Relaxed crystal structures

GaN (I432), relaxed in r2SCAN:
{"group": "I432", "cell": {"a": 9.404}, "sites": [["Ga", "24i", 0.25, 0.1058, 0.3942], ["N", "24i", 0.25, 0.3929, 0.1071]]}

GaN (P63mc), relaxed in r2SCAN:
{"group": "P6_3mc", "cell": {"a": 9.506, "c": 5.168}, "sites": [["Ga", "6c", 0.4427, 0.5573, 0], ["N", "6c", 0.4445, 0.5555, 0.3781], ["Ga", "6c", 0.7679, 0.2321, 0.0322], ["N", "6c", 0.7802, 0.2198, 0.3845]]}

GaN (P63cm), relaxed in r2SCAN:
{"group": "P6_3cm", "cell": {"a": 11.148, "c": 5.218}, "sites": [["Ga", "6c", 0.366, 0, 0], ["N", "6c", 0.3437, 0, 0.3475], ["Ga", "12d", 0.4937, 0.166, 0.4762], ["N", "12d", 0.5017, 0.169, 0.8499]]}

GaN (P6cc), relaxed in r2SCAN:
{"group": "P6cc", "cell": {"a": 8.669, "c": 5.188}, "sites": [["Ga", "12d", 0.4491, 0.1221, 0], ["N", "12d", 0.448, 0.1229, 0.373]]}

AlN (P4332), relaxed in r2SCAN:
{"group": "P4_332", "cell": {"a": 5.065}, "sites": [["Al", "4a", 0.125, 0.125, 0.125], ["N", "4b", 0.625, 0.625, 0.625]]}

AlN (R-3c), relaxed in r2SCAN:
{"group": "R-3c", "cell": {"a": 8.4, "c": 9.39}, "sites": [["Al", "18e", 0.3993, 0, 0.25], ["N", "18e", 0.6131, 0, 0.25]]}

AlN (P6122), relaxed in r2SCAN:
{"group": "P6_122", "cell": {"a": 4.885, "c": 9.345}, "sites": [["Al", "6b", 0.4019, 0.8038, 0.25], ["N", "6b", 0.615, 0.23, 0.25]]}

BN (Pm-3n), relaxed in r2SCAN:
{"group": "Pm-3n", "cell": {"a": 7.13}, "sites": [["B", "12g", 0.1362, 0, 0.5], ["N", "12h", 0.1523, 0.5, 0]]}

BN (P42/mmc), relaxed in r2SCAN:
{"group": "P4_2/mmc", "cell": {"a": 3.392, "c": 7.514}, "sites": [["B", "4g", 0, 0, 0.1384], ["N", "4j", 0.3055, 0, 0]]}

BN (P42/mmc), relaxed in r2SCAN:
{"group": "P4_2/mmc", "cell": {"a": 3.721, "c": 6.931}, "sites": [["N", "4g", 0, 0, 0.1516], ["B", "4j", 0.2719, 0, 0]]}

BN (P42/mcm), relaxed in HSEsol:
{"group": "P4_2/mcm", "cell": {"a": 4.931, "c": 7.068}, "sites": [["B", "4g", 0, 0, 0.1343], ["N", "4i", 0.1563, 0.1563, 0], ["B", "4i", 0.3572, 0.3572, 0], ["N", "4h", 0.5, 0.5, 0.1519]]}

AlN (P63mc), relaxed in r2SCAN:
{"group": "P6_3mc", "cell": {"a": 9.271, "c": 4.956}, "sites": [["Al", "6c", 0.4429, 0.5571, 0], ["N", "6c", 0.4443, 0.5557, 0.3836], ["Al", "6c", 0.7687, 0.2313, 0.0263], ["N", "6c", 0.7785, 0.2215, 0.3851]]}

AlN (P6cc), relaxed in HSEsol:
{"group": "P6cc", "cell": {"a": 8.449, "c": 4.923}, "sites": [["Al", "12d", 0.1218, 0.4526, 0], ["N", "12d", 0.1234, 0.4475, 0.382]]}
